Relaxed structures from a DFT study of these cases:
- the reaction Mg* + NH3(g) → Mg(NH3)* at a top Mg atom (originally bonded to 5 F) on MgF2(110)
- the reaction Mg(NH3)* + 2 F* → Mg vacancy + MgF2(NH3)(g) at a top Mg atom (originally bonded to 5 F) on MgF2(110)
- the reaction Mg* + 2 F* → Mg vacancy + MgF2(g) at a top Mg atom (originally bonded to 5 F) on MgF2(110)
- the reaction Mg* + 2 F* + NH3(g) → Mg vacancy + MgF2(NH3)(g) at a top Mg atom (originally bonded to 5 F) on MgF2(110)
- the vacancy left by removing a top Mg atom (originally bonded to 5 F) and 2 F on MgF2(110)
- the etch reaction MgF2(s) + NH3(g) → MgF2(NH3)(g) of bulk MgF2 (P42/mnm)
- a top Mg atom (originally bonded to 5 F) carrying 1 NH3 on MgF2(110)

They can include metastable forms and reference structures, such as a clean host or a free molecule. Learned potentials proposed many of the starting structures, and made any amorphous part.

A slab (96 F, 3 H, 48 Mg and 1 N atoms), relaxed in r2SCAN+rVV10 with the first 40 atoms held:
148
Lattice="13.0206 0 0 6.5103 12.1487 0 0 0 30" pbc="T T F"
F 0.002 -0.001 6
F 6.512 -0.001 6
F 6.512 3.036 6
F 13.023 3.036 6
F 6.512 6.074 6
F 13.022 6.073 6
F 6.512 9.111 6
F 13.022 9.111 6
Mg 6.51 1.518 7.135
Mg 13.02 1.518 7.135
Mg 6.51 4.555 7.135
Mg 13.02 4.555 7.135
Mg 6.51 7.592 7.135
Mg 13.02 7.592 7.135
Mg 6.51 10.629 7.135
Mg 13.02 10.629 7.135
F 2.028 1.517 7.167
F 4.482 1.518 7.162
F 8.538 1.517 7.167
F 10.992 1.518 7.162
F 4.481 4.555 7.162
F 8.538 4.554 7.167
F 10.992 4.554 7.162
F 15.048 4.555 7.167
F 4.481 7.592 7.163
F 8.538 7.591 7.167
F 10.992 7.591 7.162
F 15.048 7.592 7.167
F 8.538 10.629 7.167
F 10.992 10.629 7.162
F 15.048 10.629 7.167
F 17.503 10.629 7.162
Mg 3.255 -0.001 7.346
Mg 9.765 -0.001 7.346
Mg 3.255 3.036 7.346
Mg 9.765 3.036 7.346
Mg 3.255 6.074 7.346
Mg 9.765 6.073 7.346
Mg 9.765 9.11 7.346
Mg 16.275 9.111 7.346
F 6.507 0 8.55
F 6.507 6.073 8.55
F 6.506 9.11 8.55
F 13.017 9.111 8.55
F 13.017 -0.001 8.55
F 6.506 3.036 8.552
F 13.017 3.037 8.552
F 13.016 6.074 8.55
F 3.262 0.014 9.258
F 9.77 0 9.259
F 3.263 3.037 9.273
F 9.77 3.036 9.258
F 3.262 6.059 9.258
F 9.771 6.073 9.259
F 9.772 9.104 9.254
F 16.282 9.117 9.254
Mg 0.004 -0.001 10.533
F 1.297 1.518 10.54
F 7.814 1.517 10.524
Mg 9.768 1.518 10.53
F 11.722 1.516 10.538
Mg 6.515 3.037 10.532
Mg 13.023 3.037 10.537
F 7.814 4.556 10.524
Mg 9.768 4.554 10.53
F 11.722 4.556 10.538
F 14.318 4.555 10.54
Mg 6.513 6.075 10.529
Mg 13.024 6.074 10.533
F 5.215 7.594 10.535
F 7.812 7.594 10.524
Mg 9.767 7.589 10.533
F 11.722 7.592 10.539
F 14.319 7.596 10.521
Mg 16.277 7.595 10.51
Mg 6.512 9.111 10.533
Mg 13.022 9.111 10.533
F 7.809 10.625 10.521
Mg 9.766 10.626 10.509
F 11.725 10.627 10.534
F 14.323 10.627 10.523
Mg 16.278 10.633 10.533
F 18.233 10.63 10.539
Mg 13.024 12.146 10.53
Mg 3.257 1.532 10.569
F 5.219 1.519 10.557
Mg 3.257 4.541 10.569
F 5.219 4.554 10.557
F 9.76 0.004 11.812
F 9.763 3.036 11.808
F 9.76 6.069 11.812
F 16.266 6.102 11.78
F 9.762 9.109 11.8
F 16.273 9.112 11.8
F 9.755 12.12 11.78
F 3.245 3.036 11.867
F 6.573 3.036 12.52
F 13 3.036 12.52
F 6.556 6.089 12.513
F 13.014 6.084 12.519
F 6.522 9.11 12.521
F 13.033 9.112 12.521
F 6.504 12.138 12.518
F 13.066 12.133 12.514
Mg 9.77 0.005 13.724
Mg 9.779 3.036 13.716
Mg 9.77 6.068 13.723
Mg 16.28 6.086 13.676
Mg 9.77 9.105 13.71
Mg 16.28 9.116 13.71
Mg 9.77 12.135 13.675
F 4.514 1.46 13.794
F 4.513 4.613 13.795
F 2.023 1.469 13.867
Mg 6.508 1.512 13.901
F 8.542 1.529 13.938
F 11.001 1.52 13.911
Mg 13.039 1.514 13.923
Mg 3.264 3.036 13.869
F 8.542 4.544 13.938
Mg 6.509 4.561 13.901
F 11.001 4.553 13.912
Mg 13.039 4.558 13.924
F 15.043 4.603 13.868
F 4.49 7.601 13.891
Mg 6.515 7.591 13.935
F 8.545 7.587 13.923
F 10.997 7.589 13.901
Mg 13.025 7.592 13.934
F 15.053 7.603 13.908
Mg 6.515 10.628 13.934
F 8.543 10.618 13.908
F 11 10.62 13.892
Mg 13.026 10.631 13.935
F 15.055 10.634 13.923
F 17.507 10.633 13.901
F 6.502 0.01 15.071
F 13.018 -0.001 15.076
F 6.405 3.037 15.07
F 13.072 3.036 15.07
F 6.503 6.062 15.071
F 13.019 6.073 15.076
F 6.508 9.109 15.075
F 13.019 9.112 15.075
N 3.551 3.034 16.001
H 4.564 3.05 16.13
H 3.194 2.219 16.487
H 3.164 3.832 16.493

A molecule (2 F, 3 H, 1 Mg and 1 N atoms), relaxed in r2SCAN+rVV10:
7
pbc="F F F"
Mg 0.427 1.181 0.085
F 0.02 1.772 1.7
F 1.13 1.427 -1.52
N -0.3 -0.826 -0.039
H -1.249 -0.933 0.302
H 0.259 -1.494 0.481
H -0.286 -1.125 -1.009
